Relaxed point defects in SmScS2Se (Pna21)

Each is one defect in a periodic cell, named by the atoms that it adds and removes. Nearby atoms may have rearranged, and its site needn't be the most stable one. Unless it was free, the lattice is the bulk crystal's, which may come from another functional.

S in place of one Sm atom (S25Sc12Se12Sm11, charge +1), loosely relaxed in r2SCAN:
60
Lattice="7.2643 -6.5682 0 0 -6.5682 9.5399 -7.2643 -6.5682 -9.5399" pbc="T T T"
Se -4.953 -8.769 -9.016
Sm 0.761 -13.289 -7.169
S -0.293 -10.722 -7.162
Sm -2.871 -9.719 -7.206
S -4.953 -8.664 -5.525
S -1.323 -14.316 -5.447
S -1.213 -7.499 -5.308
Sc -3.522 -13.136 -4.895
Sc -7.165 -9.778 -4.867
Sc 0.147 -9.803 -4.857
Sc -3.689 -6.619 -4.742
Se -2.304 -10.82 -4.275
Se 1.27 -12.066 -4.193
Se -2.269 -4.462 -4.066
S 0.314 -15.607 -2.417
S -3.35 -13.746 -2.44
Sm 2.885 -9.998 -2.351
S 0.264 -8.998 -2.402
S -3.495 -7.501 -2.366
S 4.017 -7.472 -2.384
Sm -0.696 -13.024 -2.254
Sm -4.373 -10.145 -2.242
Sm -0.996 -6.539 -2.175
S 1.45 -5.323 -1.204
S 1.378 -11.904 -0.715
S -2.218 -11.052 -0.603
S -5.94 -12.012 -0.548
S -2.344 -4.501 -0.539
Sc -0.024 -9.941 -0.113
Sc 3.617 -6.519 -0.078
Sc -0.077 -3.346 -0.104
Sc 0.006 -16.412 0.012
Sc -3.602 -13.09 0.032
Sc 3.432 -13.109 0.111
Se 2.407 -15.46 0.568
Se -1.305 -14.234 0.646
Se 5.905 -7.733 0.6
Se 2.247 -8.701 0.657
Se -1.315 -7.738 0.688
S 3.247 -5.664 2.285
S -0.239 -4.222 2.291
S -3.896 -12.274 2.417
Sm 4.383 -9.817 2.439
S 3.231 -12.299 2.476
Sm -2.925 -9.717 2.516
S -0.251 -10.968 2.588
Sm 0.743 -6.813 2.576
S 0.318 -12.834 3.319
S 2.334 -8.74 4.225
S -1.333 -7.824 4.166
S 2.438 -15.402 4.356
Sc 3.702 -13.256 4.734
Sc 0.028 -9.757 4.925
Se 1.336 -5.466 5.345
Se 4.989 -10.989 5.351
Se 1.262 -12.151 5.764
Sm 3.049 -9.739 7.189
S 0.377 -8.837 7.178
Sm 6.53 -12.845 7.267
S 4.968 -10.989 8.939

S in place of one Sm atom (S25Sc12Se12Sm11, charge -1), loosely relaxed in r2SCAN:
60
Lattice="7.2643 -6.5682 0 0 -6.5682 9.5399 -7.2643 -6.5682 -9.5399" pbc="T T T"
Se -4.996 -8.782 -8.896
Sm 0.768 -13.303 -7.067
S -0.317 -10.766 -7.144
Sm -2.844 -9.637 -7.063
S -1.347 -14.309 -5.355
S -5.014 -8.739 -5.417
S -1.426 -7.805 -5.364
Sc 0.086 -9.718 -4.862
Sc -3.581 -13.151 -4.759
Sc -7.232 -9.803 -4.758
Sc -3.58 -6.734 -4.797
Se 1.287 -12.073 -4.236
Se -2.201 -4.508 -4.208
Se -2.268 -10.978 -4.094
Sm 2.921 -10.038 -2.499
S 0.31 -15.584 -2.361
S -3.365 -14.01 -2.382
S 0.36 -8.901 -2.438
S -3.365 -7.483 -2.368
Sm -0.758 -13.012 -2.305
S 3.961 -7.451 -2.343
Sm -0.782 -6.4 -2.295
Sm -4.371 -10.078 -2.226
S 1.403 -11.843 -0.875
S -5.94 -12.003 -0.563
S -2.235 -11.069 -0.578
S -2.334 -4.503 -0.643
S 1.287 -5.441 -0.517
Sc -0.017 -9.875 -0.161
Sc 3.44 -13.108 -0.066
Sc -0.018 -16.43 0.049
Sc -3.634 -13.147 0.01
Sc 3.574 -6.502 0.023
Sc -0.113 -3.395 0.027
Se 2.397 -15.421 0.594
Se -1.336 -14.26 0.628
Se 2.303 -8.73 0.634
Se -1.368 -7.728 0.66
Se 5.898 -7.714 0.682
S 0.938 -12.586 2.327
S -3.917 -12.299 2.395
S 3.029 -12.208 2.415
S 0.006 -10.753 2.369
S 3.327 -5.666 2.418
S -0.43 -4.22 2.42
Sm -2.836 -9.783 2.469
Sm 4.343 -9.579 2.532
Sm 0.757 -6.732 2.451
S -1.355 -7.785 4.106
S 2.278 -8.636 4.174
S 2.476 -15.438 4.28
Sc 3.576 -13.262 4.831
Sc 0.081 -9.739 4.89
Se 4.931 -11.001 5.396
Se 1.306 -5.469 5.409
Se 1.401 -11.919 5.599
S 0.289 -8.917 7.237
Sm 6.501 -12.89 7.301
Sm 2.881 -10.021 7.342
S 4.969 -11.038 8.97

S in place of one Sm atom (S25Sc12Se12Sm11, charge -3), loosely relaxed in r2SCAN:
60
Lattice="7.2643 -6.5682 0 0 -6.5682 9.5399 -7.2643 -6.5682 -9.5399" pbc="T T T"
Se -4.977 -8.754 -8.901
S -0.314 -10.769 -7.155
Sm 0.765 -13.316 -7.051
Sm -2.842 -9.639 -7.061
S -1.331 -14.373 -5.405
S -4.987 -8.729 -5.397
S -1.455 -7.835 -5.36
Sc -3.528 -13.216 -4.785
Sc -7.212 -9.848 -4.811
Sc 0.072 -9.728 -4.846
Sc -3.575 -6.694 -4.741
Se 1.262 -12.081 -4.197
Se -2.254 -11.009 -4.11
Se -2.28 -4.523 -3.951
S 0.302 -15.594 -2.396
S -3.341 -14.007 -2.365
Sm 2.878 -9.984 -2.372
S 0.315 -8.905 -2.422
Sm -0.754 -13.025 -2.273
Sm -4.381 -10.073 -2.268
S -3.352 -7.499 -2.337
S 3.974 -7.432 -2.347
Sm -0.789 -6.386 -2.215
S 1.364 -11.898 -0.773
S -5.935 -12.008 -0.59
S -2.247 -11.07 -0.63
S 1.348 -5.378 -0.591
S -2.358 -4.44 -0.509
Sc -0.05 -9.897 -0.14
Sc -0.041 -16.435 0.016
Sc -3.624 -13.116 0.036
Sc 3.457 -13.085 0.034
Sc 3.627 -6.423 0.007
Sc -0.079 -3.357 0.002
Se 2.361 -15.431 0.504
Se 2.417 -8.661 0.534
Se -1.319 -14.254 0.645
Se -1.333 -7.688 0.591
Se 5.943 -7.686 0.66
S 0.699 -10.199 2.194
S 3.352 -12.436 2.417
S -3.976 -12.226 2.425
S 3.302 -5.658 2.416
S -0.297 -4.275 2.395
Sm 4.352 -9.891 2.467
Sm -2.944 -9.582 2.478
Sm 0.788 -6.937 2.498
S -0.881 -11.402 2.76
S -1.323 -7.836 4.172
S 2.415 -8.711 4.304
S 2.449 -15.453 4.38
Sc 0.039 -9.955 4.653
Sc 3.602 -13.241 4.755
Se 4.981 -11.027 5.387
Se 1.339 -5.506 5.402
Se 1.372 -12.045 5.519
Sm 2.842 -10.014 7.201
S 0.257 -9.017 7.155
Sm -0.732 -6.425 7.263
S 4.981 -11 8.887

S in place of one Sm atom (S25Sc12Se12Sm11, charge -5), relaxed in r2SCAN:
60
Lattice="7.2643 -6.5682 0 0 -6.5682 9.5399 -7.2643 -6.5682 -9.5399" pbc="T T T"
Se -4.966 -8.736 -8.886
S -0.32 -10.858 -7.208
Sm -2.843 -9.706 -7.071
Sm 0.765 -13.435 -6.98
S -1.348 -14.425 -5.392
S -1.442 -8.081 -5.368
S -4.921 -8.72 -5.347
Sc -3.26 -6.405 -4.984
Sc 0.185 -9.828 -4.916
Sc -7.155 -9.861 -4.821
Se 1.343 -12.128 -4.174
Se -2.214 -11.114 -4.088
Se -2.181 -4.421 -3.56
S 0.303 -8.91 -2.492
S 0.311 -15.574 -2.419
S -3.314 -14.062 -2.361
S -3.331 -7.38 -2.41
S 3.937 -7.395 -2.351
Sm -0.734 -13.006 -2.252
Sm 2.86 -9.953 -2.296
Sm -4.325 -9.944 -2.335
Sm -0.742 -6.393 -2.119
S -5.903 -11.958 -0.759
S 1.332 -11.862 -0.711
S -2.236 -11.015 -0.59
S 1.388 -5.339 -0.561
S -2.391 -4.337 -0.354
Sc -0.001 -9.801 -0.152
Sc -0.009 -16.448 -0.012
Sc -3.661 -13.08 0.008
Sc 3.457 -13.05 0.022
Sc 3.633 -6.445 0.001
Sc -0.071 -3.316 -0.005
Se 2.377 -15.401 0.465
Se 2.455 -8.685 0.503
Se -1.344 -7.527 0.516
Se -1.337 -14.269 0.621
Se 5.984 -7.642 0.638
S 0.13 -9.737 2.222
S -4.209 -12.132 2.276
Sm -2.699 -9.679 2.287
S 3.225 -12.36 2.415
S 3.32 -5.726 2.425
S -0.251 -4.253 2.388
Sm 4.384 -9.908 2.457
Sm 0.772 -6.997 2.536
S -1.397 -11.787 3.246
S 2.581 -15.56 4.316
S 2.397 -8.797 4.261
S -1.332 -7.775 4.307
Sc -0.07 -10.104 4.636
Sc 3.612 -13.298 4.7
Sc 3.722 -6.725 4.774
Se 4.994 -11.035 5.365
Se 1.366 -5.522 5.36
Se 1.383 -12.101 5.543
Sm 2.846 -10.067 7.172
S 0.316 -8.993 7.168
Sm -0.749 -6.445 7.175
S 4.987 -11.007 8.871

S in place of one Sm atom (S25Sc12Se12Sm11, charge -2, atomic moments summing to 0.7 μB), loosely relaxed in r2SCAN:
60
Lattice="7.2643 -6.5682 0 0 -6.5682 9.5399 -7.2643 -6.5682 -9.5399" pbc="T T T"
Se -4.947 -8.771 -8.863
Sm 0.812 -13.286 -7.053
S -0.276 -10.751 -7.135
Sm -2.83 -9.694 -7.02
S -4.968 -8.718 -5.382
S -1.393 -7.796 -5.392
S -1.31 -14.314 -5.343
Sc -7.198 -9.799 -4.762
Sc 0.081 -9.706 -4.802
Sc -3.527 -6.69 -4.786
Se 1.311 -12.069 -4.281
Se -2.285 -11.003 -4.163
Se -2.204 -4.488 -4.101
S 0.299 -15.604 -2.358
S -3.346 -14.068 -2.385
Sm -0.753 -13.02 -2.411
Sm 2.91 -9.969 -2.442
S 0.288 -9.041 -2.354
S -3.318 -7.483 -2.38
Sm -4.355 -10.031 -2.287
S 3.949 -7.386 -2.338
Sm -0.746 -6.483 -2.251
S 1.514 -11.955 -0.998
S -2.246 -11.124 -0.696
S -5.939 -12.02 -0.574
S -2.284 -4.454 -0.615
S 1.32 -5.443 -0.517
Sc -3.663 -13.108 -0.021
Sc 3.553 -13.071 0.012
Sc 3.592 -6.561 0.045
Sc 0.026 -16.476 0.053
Sc 0.01 -10.193 0.052
Sc -0.082 -3.389 0.065
Se 2.383 -15.397 0.516
Se -1.361 -14.297 0.585
Se 2.318 -8.809 0.624
Se -1.316 -7.775 0.568
Se 5.918 -7.718 0.721
S 0.032 -12.25 1.72
S 3.369 -12.326 2.401
S -3.873 -12.212 2.378
Sm 0.738 -6.816 2.432
S 3.295 -5.693 2.423
S -0.301 -4.217 2.443
Sm 4.356 -9.802 2.512
Sm -2.961 -9.561 2.506
S -0.282 -10.426 2.568
S 2.278 -8.685 4.151
S -1.328 -7.731 4.201
S 2.439 -15.374 4.385
Sc 3.576 -13.153 4.743
Sc 3.68 -6.657 4.756
Sc 0.055 -9.707 5.013
Se 4.953 -10.952 5.428
Se 1.334 -5.477 5.427
Se 1.352 -11.936 5.539
Sm 6.486 -12.882 7.286
S 0.36 -8.862 7.314
Sm 2.889 -10.081 7.358
S 4.981 -11.039 9.02

S in place of one Sm atom (S25Sc12Se12Sm11, charge -4, atomic moments summing to 0.7 μB), relaxed in r2SCAN:
60
Lattice="7.2643 -6.5682 0 0 -6.5682 9.5399 -7.2643 -6.5682 -9.5399" pbc="T T T"
Se -4.966 -8.754 -8.905
S -0.313 -10.838 -7.216
Sm -2.844 -9.699 -7.083
Sm 0.767 -13.405 -7.029
S -1.336 -14.416 -5.414
S -4.931 -8.721 -5.374
S -1.436 -8.024 -5.395
Sc 0.177 -9.812 -4.94
Sc -3.4 -6.554 -4.872
Sc -7.168 -9.862 -4.831
Se 1.33 -12.128 -4.194
Se -2.218 -11.087 -4.115
Se -2.148 -4.489 -3.528
S 0.279 -8.979 -2.501
S 0.31 -15.579 -2.428
S -3.318 -14.044 -2.376
S -3.314 -7.447 -2.397
S 3.956 -7.387 -2.364
Sm -0.744 -13.012 -2.27
Sm -4.345 -10.005 -2.325
Sm 2.842 -9.919 -2.333
Sm -0.686 -6.473 -2.129
S 1.353 -11.876 -0.758
S -5.913 -11.968 -0.716
S -2.244 -11.029 -0.59
S 1.394 -5.354 -0.577
S -2.367 -4.364 -0.473
Sc -0.003 -9.856 -0.132
Sc -0.011 -16.429 -0.018
Sc -3.652 -13.095 0.019
Sc 3.456 -13.049 -0.007
Sc 3.639 -6.453 -0.001
Sc -0.062 -3.339 -0.005
Se 2.369 -15.391 0.462
Se 2.433 -8.699 0.482
Se -1.326 -7.561 0.511
Se -1.312 -14.235 0.632
Se 5.968 -7.674 0.638
S 0.113 -9.916 2.233
S -4.141 -12.179 2.297
Sm -2.739 -9.593 2.275
S 3.282 -12.367 2.388
Sm 4.39 -9.877 2.439
S 3.306 -5.721 2.411
S -0.261 -4.275 2.375
Sm 0.783 -7.029 2.499
S -1.555 -11.569 3.63
S 2.396 -8.772 4.227
S 2.591 -15.553 4.337
S -1.332 -7.756 4.268
Sc 3.602 -13.261 4.702
Sc -0.002 -9.945 4.728
Sc 3.734 -6.698 4.756
Se 4.989 -11.016 5.354
Se 1.372 -5.515 5.362
Se 1.387 -12.061 5.527
Sm 2.872 -10.056 7.195
S 0.348 -8.944 7.178
Sm -0.741 -6.4 7.184
S 4.997 -11.007 8.884

S in place of one Sc atom (S25Sc11Se12Sm12, charge +1), loosely relaxed in r2SCAN:
60
Lattice="7.2643 -6.5682 0 0 -6.5682 9.5399 -7.2643 -6.5682 -9.5399" pbc="T T T"
Se -4.999 -8.766 -8.941
Sm 0.685 -13.314 -7.135
S -0.319 -10.72 -7.143
Sm -2.886 -9.662 -7.064
S -1.337 -14.299 -5.384
S -4.992 -8.673 -5.435
S -1.312 -7.703 -5.392
Sc -3.527 -13.168 -4.758
Sc -3.62 -6.655 -4.795
Sc 0.072 -16.299 -4.727
Sc 0.045 -9.765 -4.74
Se -2.266 -4.408 -4.258
Se 1.31 -12.043 -4.131
Se -2.307 -10.932 -4.121
S -3.311 -13.976 -2.364
Sm 2.863 -10.073 -2.366
S 0.342 -8.99 -2.37
S -3.307 -7.501 -2.402
S 3.883 -7.457 -2.381
Sm -0.713 -6.47 -2.432
S 0.305 -15.478 -2.348
Sm -0.762 -12.837 -2.176
Sm -4.395 -10.056 -2.244
S 1.319 -5.411 -0.699
S -2.241 -4.602 -0.713
S -6.028 -12.026 -0.584
S 1.377 -11.968 -0.54
S -2.387 -11.003 -0.521
Sc 3.518 -13.094 -0.109
Sc 3.536 -6.407 -0.055
Sc -0.079 -16.491 -0.016
Sc -3.719 -13.052 0
Sc -0.085 -3.406 -0.008
S 0.143 -9.726 0.388
Se 2.298 -15.336 0.613
Se -1.355 -14.249 0.645
Se 2.327 -8.863 0.592
Se 5.74 -7.811 0.64
Se -1.136 -7.778 0.691
S 3.441 -12.359 2.346
S -0.184 -10.649 2.293
Sm 0.821 -13.387 2.406
S -3.997 -12.272 2.405
Sm -2.917 -9.756 2.431
S 3.347 -5.688 2.386
S -0.298 -4.146 2.418
Sm 4.389 -9.758 2.619
Sm 0.794 -6.63 2.63
S 2.317 -15.281 4.13
S 2.3 -8.653 4.199
S -1.318 -7.702 4.202
Sc 3.666 -13.223 4.759
Sc 0.046 -9.691 4.848
Se 1.318 -11.982 5.269
Se 4.956 -10.96 5.391
Se 1.33 -5.44 5.418
Sm 6.456 -12.96 7.213
Sm 2.865 -9.945 7.211
S 0.278 -8.943 7.2
S 4.931 -11.011 8.9

S in place of one Sc atom (S25Sc11Se12Sm12, charge -1), relaxed in r2SCAN:
60
Lattice="7.2643 -6.5682 0 0 -6.5682 9.5399 -7.2643 -6.5682 -9.5399" pbc="T T T"
Se -4.962 -8.754 -8.933
S -0.313 -10.708 -7.162
Sm 0.719 -13.299 -7.103
Sm -2.882 -9.664 -7.049
S -1.347 -14.33 -5.441
S -4.986 -8.674 -5.407
S -1.333 -7.684 -5.406
Sc -7.198 -9.762 -4.753
Sc -3.618 -6.618 -4.775
Sc 0.038 -9.732 -4.736
Se 1.281 -12.031 -4.137
Se -2.316 -10.954 -4.138
Se -2.34 -4.397 -4.124
S 0.288 -15.459 -2.377
S -3.281 -14.011 -2.382
S 0.303 -8.986 -2.413
S -3.338 -7.48 -2.408
S 3.928 -7.486 -2.405
Sm -0.736 -6.49 -2.374
Sm -4.405 -10.044 -2.268
Sm 2.778 -10.087 -2.247
Sm -0.751 -12.751 -2.105
S 1.363 -5.42 -0.677
S -6.009 -11.989 -0.618
S -2.254 -4.524 -0.619
S 1.365 -11.994 -0.512
S -2.439 -10.983 -0.53
Sc 3.492 -13.058 -0.089
Sc -0.085 -16.472 -0.045
Sc -3.729 -13.025 -0.035
Sc 3.599 -6.462 -0.041
Sc -0.03 -3.398 -0.014
Se 2.579 -8.819 0.5
Se 2.287 -15.332 0.58
Se -1.378 -14.253 0.632
Se 5.938 -7.714 0.587
Se -1.282 -7.503 0.563
S 0.212 -9.265 1.138
Sm 0.81 -13.395 2.376
S -3.981 -12.266 2.402
S 3.35 -12.286 2.382
Sm -2.946 -9.726 2.392
S 3.346 -5.679 2.385
S -0.251 -4.171 2.402
S -0.43 -10.886 2.524
Sm 4.454 -9.733 2.517
Sm 0.788 -6.766 2.514
S 2.295 -15.263 4.075
S -1.348 -7.773 4.114
S 2.304 -8.705 4.15
Sc 3.671 -13.227 4.742
Sc 0.013 -9.783 4.811
Sc 3.716 -6.641 4.763
Se 1.345 -12.017 5.369
Se 4.979 -10.989 5.386
Se 1.325 -5.473 5.4
Sm 2.883 -9.994 7.201
S 0.307 -8.965 7.168
Sm -0.791 -6.414 7.229
S 4.959 -11.007 8.887

S in place of one Sc atom (S25Sc11Se12Sm12, charge -3), loosely relaxed in r2SCAN:
60
Lattice="7.2643 -6.5682 0 0 -6.5682 9.5399 -7.2643 -6.5682 -9.5399" pbc="T T T"
Se -5.015 -8.747 -8.882
S -0.344 -10.704 -7.13
Sm 0.735 -13.26 -7.037
Sm -2.911 -9.63 -7.01
S -1.371 -14.302 -5.41
S -5.013 -8.65 -5.362
S -1.394 -7.711 -5.409
Sc 0.02 -16.332 -4.75
Sc -3.585 -13.166 -4.751
Sc 0.067 -9.706 -4.759
Sc -3.622 -6.595 -4.738
Se 1.273 -12.021 -4.121
Se -2.298 -10.926 -4.08
Se -2.312 -4.388 -4.103
S 0.421 -8.626 -2.607
S 0.251 -15.494 -2.354
S -3.354 -14.013 -2.358
S -3.34 -7.433 -2.362
S 3.943 -7.362 -2.365
Sm 2.822 -9.873 -2.331
Sm -0.789 -6.309 -2.274
Sm -4.427 -10.002 -2.23
Sm -0.789 -12.822 -2.098
S 0.649 -10.784 -0.95
S -6.036 -11.975 -0.562
S 1.326 -5.361 -0.588
S -2.382 -4.375 -0.552
S -2.549 -11.018 -0.51
S 1.285 -12.644 -0.248
Sc -0.108 -16.446 0
Sc -3.773 -13.043 0.007
Sc 3.576 -6.491 0.046
Sc -0.083 -3.339 0.013
Sc -3.499 -6.58 0.087
Se -1.257 -7.744 0.532
Se 2.295 -15.363 0.645
Se 5.954 -7.64 0.634
Se -1.461 -14.294 0.712
Se 2.366 -8.642 0.669
Sm -2.713 -9.74 2.278
S -3.979 -12.243 2.432
S 3.366 -12.239 2.441
S -0.216 -10.752 2.439
Sm 4.373 -9.644 2.442
Sm 0.741 -6.806 2.381
S 3.291 -5.612 2.441
S -0.314 -4.17 2.415
Sm 0.753 -13.273 2.494
S 2.386 -15.281 4.086
S -1.301 -7.746 4.126
S 2.305 -8.649 4.176
Sc 3.721 -13.236 4.733
Sc 0.056 -9.844 4.703
Se 1.38 -12.006 5.435
Se 4.968 -10.958 5.418
Se 1.322 -5.427 5.44
Sm 2.845 -10.006 7.242
S 0.265 -8.965 7.173
Sm 6.497 -12.938 7.261
S 4.938 -10.99 8.927

S in place of one Sc atom (S25Sc11Se12Sm12, charge -2, atomic moments summing to 0.7 μB), relaxed in r2SCAN:
60
Lattice="7.2643 -6.5682 0 0 -6.5682 9.5399 -7.2643 -6.5682 -9.5399" pbc="T T T"
Se -5.019 -8.746 -8.882
Sm 0.715 -13.291 -7.052
S -0.346 -10.725 -7.131
Sm -2.918 -9.654 -7.027
S -1.371 -14.292 -5.407
S -5.014 -8.654 -5.359
S -1.412 -7.73 -5.407
Sc -3.595 -13.173 -4.752
Sc 0.059 -9.722 -4.767
Sc 0.015 -16.318 -4.739
Sc -3.631 -6.607 -4.734
Se -2.294 -4.407 -4.15
Se -2.315 -10.932 -4.078
Se 1.275 -11.994 -4.033
S 0.425 -8.661 -2.604
S -3.357 -14.018 -2.351
Sm 2.894 -9.829 -2.444
S -3.345 -7.444 -2.358
S 3.934 -7.322 -2.378
S 0.255 -15.461 -2.339
Sm -0.789 -6.329 -2.302
Sm -4.427 -10.001 -2.223
Sm -0.858 -12.825 -2.111
S 0.861 -10.669 -0.753
S -6.03 -11.967 -0.576
S 1.309 -5.365 -0.604
S -2.388 -4.379 -0.588
S -2.49 -11.031 -0.522
S 1.281 -12.6 -0.228
Sc -0.103 -16.447 0.005
Sc -3.779 -13.038 0.027
Sc 3.561 -6.471 0.021
Sc -0.095 -3.337 -0.004
Sc -3.483 -6.59 0.082
Se -1.241 -7.751 0.525
Se 2.294 -15.354 0.644
Se 5.92 -7.647 0.624
Se -1.455 -14.283 0.712
Se 2.324 -8.67 0.674
Sm -2.718 -9.749 2.285
S -4.008 -12.237 2.444
S 3.353 -12.24 2.421
S -0.225 -10.772 2.446
Sm 0.71 -6.777 2.412
S 3.285 -5.653 2.427
S -0.307 -4.151 2.412
Sm 0.737 -13.292 2.528
Sm 4.385 -9.664 2.454
S 2.396 -15.298 4.108
S -1.312 -7.752 4.126
S 2.313 -8.66 4.177
Sc 3.722 -13.223 4.716
Sc 0.065 -9.844 4.699
Se 1.376 -12.021 5.419
Se 4.957 -10.945 5.406
Se 1.324 -5.414 5.432
Sm 2.835 -10.012 7.235
S 0.263 -8.967 7.166
Sm -0.758 -6.374 7.244
S 4.932 -10.99 8.925

Se in place of one Sm atom (S24Sc12Se13Sm11, charge +1), loosely relaxed in r2SCAN:
60
Lattice="7.2643 -6.5682 0 0 -6.5682 9.5399 -7.2643 -6.5682 -9.5399" pbc="T T T"
Se -4.933 -8.737 -8.953
Sm 0.754 -13.326 -7.123
S -0.287 -10.752 -7.145
Sm -2.864 -9.728 -7.126
S -1.335 -14.317 -5.407
S -4.959 -8.697 -5.443
S -1.318 -7.666 -5.356
Sc -3.546 -13.171 -4.815
Sc -7.202 -9.786 -4.8
Sc 0.155 -9.826 -4.841
Sc -3.667 -6.633 -4.744
Se 1.294 -12.074 -4.189
Se -2.28 -10.879 -4.206
Se -2.25 -4.458 -4.121
S 0.286 -15.575 -2.368
S -3.294 -13.905 -2.365
Sm 2.912 -9.984 -2.367
S 0.303 -8.962 -2.424
S -3.386 -7.466 -2.371
S 3.951 -7.411 -2.386
Sm -0.698 -12.969 -2.284
Sm -4.382 -10.062 -2.262
Sm -0.849 -6.444 -2.226
S 1.393 -5.339 -0.846
S 1.389 -11.886 -0.74
S -5.925 -12 -0.564
S -2.235 -11.034 -0.62
S -2.323 -4.476 -0.563
Sc -0.019 -9.905 -0.135
Sc 0.03 -16.447 0.038
Sc -3.625 -13.057 0.029
Sc 3.482 -13.086 0.046
Sc 3.583 -6.485 -0.034
Sc -0.058 -3.371 -0.026
Se 2.397 -15.415 0.55
Se 2.269 -8.707 0.65
Se 5.912 -7.709 0.609
Se -1.221 -14.16 0.75
Se -1.317 -7.725 0.669
S -3.908 -12.272 2.417
S 3.166 -12.287 2.425
S 3.301 -5.687 2.367
S -0.285 -4.196 2.371
S -0.247 -10.861 2.451
Sm 4.361 -9.773 2.458
Sm -2.921 -9.71 2.468
Sm 0.759 -6.763 2.519
Se 0.308 -12.975 2.96
S -1.331 -7.797 4.126
S 2.322 -8.722 4.211
S 2.432 -15.408 4.302
Sc 3.685 -13.254 4.714
Sc 0.042 -9.727 4.876
Se 1.196 -12.198 5.323
Se 4.954 -11 5.383
Se 1.325 -5.474 5.397
S 0.34 -8.917 7.187
Sm 6.511 -12.898 7.295
Sm 2.973 -9.873 7.264
S 4.976 -10.95 8.993

Se in place of one Sm atom (S24Sc12Se13Sm11, charge -1), relaxed in r2SCAN:
60
Lattice="7.2643 -6.5682 0 0 -6.5682 9.5399 -7.2643 -6.5682 -9.5399" pbc="T T T"
Se -4.968 -8.716 -8.889
S -0.292 -10.766 -7.162
Sm 0.771 -13.33 -7.068
Sm -2.941 -9.876 -7.1
S -1.303 -14.305 -5.356
S -4.965 -8.706 -5.391
S -1.492 -7.894 -5.432
Sc 0.216 -9.729 -4.896
Sc -7.215 -9.818 -4.771
Sc -3.671 -6.591 -4.772
Se 1.293 -12.035 -4.224
Se -2.259 -10.949 -4.189
Se -2.216 -4.485 -4.151
S 0.299 -8.902 -2.461
Sm -0.732 -12.918 -2.367
Sm 2.904 -9.938 -2.402
S -3.324 -7.407 -2.417
S 3.893 -7.351 -2.36
S 0.296 -15.537 -2.349
S -3.257 -14.061 -2.308
Sm -4.352 -9.967 -2.316
Sm -0.758 -6.318 -2.202
S 1.343 -11.881 -0.783
S -2.235 -11.069 -0.652
S -5.948 -12.029 -0.649
S 1.361 -5.358 -0.581
S -2.335 -4.394 -0.589
Sc -0.025 -9.858 -0.082
Sc 0.082 -16.534 0.015
Sc -3.722 -13.013 -0.015
Sc 3.47 -13.024 0.028
Sc 3.596 -6.491 0.006
Sc -0.071 -3.353 0.049
Se 2.41 -15.406 0.503
Se -1.365 -7.609 0.532
Se 2.353 -8.739 0.566
Se -1.366 -14.323 0.676
Se 5.932 -7.679 0.667
S 3.257 -12.296 2.389
S -3.908 -12.201 2.381
S -0.142 -10.205 2.371
S 3.254 -5.789 2.432
S -0.292 -4.252 2.427
Sm 4.369 -9.814 2.472
Sm -2.812 -9.587 2.466
Sm 0.709 -6.979 2.484
Se -0.26 -13.429 2.578
S 2.362 -8.72 4.243
S -1.339 -7.661 4.307
S 2.527 -15.429 4.363
Sc 3.581 -13.155 4.708
Sc 0.062 -9.767 4.797
Sc 3.699 -6.656 4.8
Se 1.288 -12.018 5.444
Se 4.953 -10.951 5.407
Se 1.368 -5.457 5.446
S 0.303 -8.957 7.22
Sm -0.793 -6.418 7.196
Sm 2.849 -10.055 7.253
S 4.967 -10.965 9.002

Se in place of one Sm atom (S24Sc12Se13Sm11, charge -3), loosely relaxed in r2SCAN:
60
Lattice="7.2643 -6.5682 0 0 -6.5682 9.5399 -7.2643 -6.5682 -9.5399" pbc="T T T"
Se -5.017 -8.789 -8.894
Sm 0.772 -13.301 -7.072
S -0.318 -10.769 -7.139
Sm -2.848 -9.659 -7.067
S -5.029 -8.748 -5.412
S -1.415 -7.797 -5.38
S -1.325 -14.22 -5.3
Sc -0.03 -16.37 -4.755
Sc 0.092 -9.709 -4.818
Sc -3.589 -6.737 -4.775
Sc -3.647 -13.123 -4.733
Se 1.266 -12.094 -4.221
Se -2.261 -4.512 -4.179
Se -2.303 -10.972 -4.128
S 0.278 -15.578 -2.37
S -3.389 -14.029 -2.385
Sm 2.868 -10.042 -2.43
S 0.279 -8.975 -2.379
S -3.424 -7.467 -2.356
S 3.868 -7.417 -2.376
Sm -0.782 -13.009 -2.305
Sm -4.404 -10.065 -2.279
Sm -0.839 -6.447 -2.299
S 1.353 -11.898 -0.819
S -2.266 -11.114 -0.651
S -2.325 -4.494 -0.73
S -5.992 -12.064 -0.618
S 1.236 -5.439 -0.513
Sc -0.018 -16.46 0.032
Sc -3.647 -13.148 0.008
Sc -0.069 -9.98 0.001
Sc 3.51 -6.504 -0.036
Sc -0.174 -3.39 -0.025
Sc 3.417 -13.116 0.109
Se 2.436 -15.588 0.437
Se -1.326 -14.27 0.648
Se 2.28 -8.747 0.629
Se -1.396 -7.722 0.574
Se 5.9 -7.653 0.632
Se 2.035 -12.892 2.394
S -3.941 -12.291 2.39
S 4.058 -11.988 2.372
S -0.302 -10.548 2.409
S 3.29 -5.72 2.41
S -0.433 -4.161 2.411
Sm -2.867 -9.722 2.505
Sm 4.376 -9.295 2.548
Sm 0.673 -6.804 2.45
S 2.24 -8.615 4.188
S -1.385 -7.708 4.237
S 2.475 -15.528 4.447
Sc 3.506 -13.196 4.63
Sc 0.009 -9.804 4.765
Se 1.265 -5.452 5.395
Se 4.899 -10.927 5.466
Se 1.344 -11.922 5.604
Sm 6.409 -12.94 7.229
S 0.255 -8.931 7.201
Sm 2.815 -10.035 7.34
S 4.925 -11.042 8.979
